Relaxed structures from a DFT study of 4H-SiC (P63mc) with Al on 6.25% of the C sites (3.0×10²¹ cm⁻³); periodic array of neutral dopants, site beside 4 Si (hexagonal), at the undoped r2SCAN lattice

They can include metastable forms, forms that only their symmetry keeps from distorting, and reference structures, such as a clean host or a free molecule. Many lattices were held, and may come from another functional.

A doped cell (AlSi16C15), relaxed in r2SCAN on the undoped crystal's lattice:
{"group": "P3m1", "cell": {"a": 6.156, "c": 10.077}, "sites": [["Al", "1a", 0, 0, 0.1754], ["C", "1a", 0, 0, 0.6869], ["C", "1b", "1/3", "2/3", 0.9386], ["C", "1c", "2/3", "1/3", 0.4409], ["C", "3d", 0.0011, 0.5006, 0.6877], ["C", "3d", 0.1701, 0.3402, 0.4468], ["C", "3d", 0.3437, 0.1718, 0.9294], ["C", "3d", 0.5018, 0.0037, 0.1872], ["Si", "1a", 0, 0, 0.4987], ["Si", "1a", 0, 0, 0.9629], ["Si", "1b", "1/3", "2/3", 0.7506], ["Si", "1c", "2/3", "1/3", 0.253], ["Si", "3d", 0.0002, 0.5001, 0.5054], ["Si", "3d", 0.1856, 0.3713, 0.264], ["Si", "3d", 0.3386, 0.1693, 0.7463], ["Si", "3d", 0.5004, 0.0008, 0.9984]]}

A doped cell (AlSi16C15), relaxed in r2SCAN on the undoped crystal's lattice:
{"group": "P3m1", "cell": {"a": 6.156, "c": 10.077}, "sites": [["Al", "1c", "2/3", "1/3", 0.4293], ["C", "1a", 0, 0, 0.1888], ["C", "1a", 0, 0, 0.6863], ["C", "1b", "1/3", "2/3", 0.9389], ["C", "3d", 0.0071, 0.5036, 0.6979], ["C", "3d", 0.0098, 0.5049, 0.1785], ["C", "3d", 0.1659, 0.3317, 0.4366], ["C", "3d", 0.3319, 0.166, 0.9382], ["Si", "1a", 0, 0, 0.001], ["Si", "1a", 0, 0, 0.4993], ["Si", "1b", "1/3", "2/3", 0.7607], ["Si", "1c", "2/3", "1/3", 0.2143], ["Si", "3d", 0.0046, 0.5023, 0.9961], ["Si", "3d", 0.0404, 0.5202, 0.5154], ["Si", "3d", 0.168, 0.336, 0.2477], ["Si", "3d", 0.3316, 0.1658, 0.752]]}
